Relaxed structures from a DFT study of Al on Si's site next to C on O's site in SiO2 (P3221)

They can include metastable forms, forms that only their symmetry keeps from distorting, and reference structures, such as a clean host or a free molecule. Many lattices were held, and may come from another functional. Learned potentials proposed many of the starting structures, and made any amorphous part.

A supercell with the defect (1 Al, 1 C, 95 O and 47 Si atoms, charge +1), relaxed in r2SCAN:
144
Lattice="-12.2981 4.2602 0 -2.4596 -12.7805 0 7.3788 4.2602 10.8321" pbc="T T T"
Si -10.916 -1.987 0.047
Si -8.415 -6.305 0.073
Si -3.609 -6.222 0.06
O -4.749 -10.077 0.511
O -6.89 -6.116 0.563
O -2.074 -6.114 0.555
O -11.515 -5.978 0.613
O -9.428 -1.791 0.618
O -4.561 -1.748 0.585
O -7.072 2.428 0.613
O -11.977 2.538 0.622
O -2.239 -10.236 0.682
O -2.115 -2.577 1.08
O -9.538 1.747 1.144
O -6.993 -2.49 1.213
O -4.622 1.759 1.174
O -4.489 -6.694 1.327
O -11.908 -2.363 1.256
O -9.226 -6.787 1.387
Si -3.683 -10.474 1.614
Si -3.537 -2.206 1.746
Si -1.106 -6.433 1.82
Si -8.465 -2.265 1.835
Si -10.981 2.04 1.797
Si -6.084 2.008 1.817
Si -10.757 -6.549 1.889
Si -5.999 -6.485 1.872
O -1.499 0.849 2.246
O -11.383 -7.92 2.474
O -1.522 -7.832 2.506
O -9.028 -3.63 2.482
O 0.748 -3.564 2.482
O -4.096 -3.504 2.515
O -6.57 0.646 2.525
O -6.515 -7.837 2.584
O -3.507 -9.474 2.83
O -3.347 -0.977 2.778
O -6.021 -5.266 2.935
O -1.193 -5.254 2.916
O 1.427 -1.087 2.941
O -6.017 3.191 2.911
O -8.436 -1.136 2.989
O -10.826 -5.456 3.081
Si -2.441 0.179 3.426
Si -7.567 -8.477 3.641
Si -2.556 -8.418 3.595
Si -5.073 -4.154 3.622
Si -0.219 -4.172 3.623
Si -9.914 4.283 3.616
Si -9.96 -4.233 3.662
Si -7.545 0.03 3.655
O -3.524 -7.262 4.138
O -3.429 1.256 4.121
O -8.529 -7.333 4.248
O -10.963 -3.107 4.242
O 1.428 1.194 4.191
O -5.994 -3.014 4.293
O -1.126 -3.026 4.316
O -8.521 1.165 4.251
O -1.498 -0.441 4.585
O -1.773 -9.143 4.801
O 0.68 -4.873 4.765
O -4.17 -4.809 4.794
O -9.06 3.644 4.843
O -9.02 -4.791 4.856
O -6.641 -0.549 4.873
O -4.293 3.607 4.861
Si -8.567 -6.231 5.433
Si -3.616 -6.213 5.357
Si 1.234 -6.244 5.399
Si -1.115 -1.799 5.367
Si -3.698 2.211 5.41
Si 1.243 2.242 5.406
Si -6.137 -1.949 5.492
Si -8.593 2.227 5.468
O -7.088 -6.072 6.047
O -2.15 -6.019 5.988
O -9.596 -1.729 6.018
O 0.326 -1.612 6.055
O -2.288 2.475 6.147
O 2.66 2.492 6.127
O -4.72 -1.709 6.244
O -7.161 2.342 6.198
O -4.599 -6.834 6.473
O -4.709 1.537 6.504
O 0.188 1.658 6.494
O 0.273 -6.755 6.598
O 2.68 -2.569 6.598
O -7.166 -2.492 6.604
O -2.159 -2.11 6.577
O -7.133 6.042 6.574
Si -6.04 -6.602 7.148
Si -1.213 -6.546 7.193
Si -8.644 -2.278 7.194
Si -3.599 -2.276 7.236
Si 1.238 -2.244 7.234
Si -1.222 1.93 7.223
Si 3.708 1.967 7.237
Si -6.094 1.846 7.298
O -3.854 -3.789 7.723
O -1.742 -7.939 7.813
O 3.133 -7.923 7.823
O 0.584 -3.607 7.795
O -4.079 4.794 7.797
O -1.782 0.538 7.876
O 3.225 0.56 7.868
O -6.594 0.522 8.144
O -5.899 -5.472 8.29
O -1.235 -5.417 8.353
O 3.657 -5.411 8.372
O -5.908 3.018 8.394
O -1.067 3.002 8.418
O 3.771 3.058 8.428
O 1.366 -1.192 8.455
O -3.646 -1.267 8.648
Si -4.911 -4.347 8.863
Si 2.255 -8.563 9.019
Si -0.311 -4.256 8.974
Si -4.991 4.203 8.987
Si -0.165 4.204 9.012
Si 4.528 -4.306 9.136
Si 2.299 -0.021 9.059
Si -2.558 -0.043 9.15
O -5.711 -3.039 9.312
O -5.908 5.371 9.616
O 1.326 -7.42 9.677
O -1.199 -3.115 9.697
O 3.657 -3.102 9.733
O 1.356 1.133 9.673
O -1.126 5.326 9.653
O -3.57 1.024 9.813
Al -4.97 -1.659 9.999
O -4.072 -4.929 10.114
O 0.63 -4.898 10.108
O -4.021 3.612 10.139
O 5.711 3.613 10.141
O 0.801 3.64 10.18
O -1.577 -0.647 10.264
O 3.25 -0.582 10.251
C -6.806 -1.037 10.471
Si 1.182 -6.248 10.765
Si 6.271 2.235 10.773
Si 1.338 2.266 10.831
Si -1.152 6.466 10.8
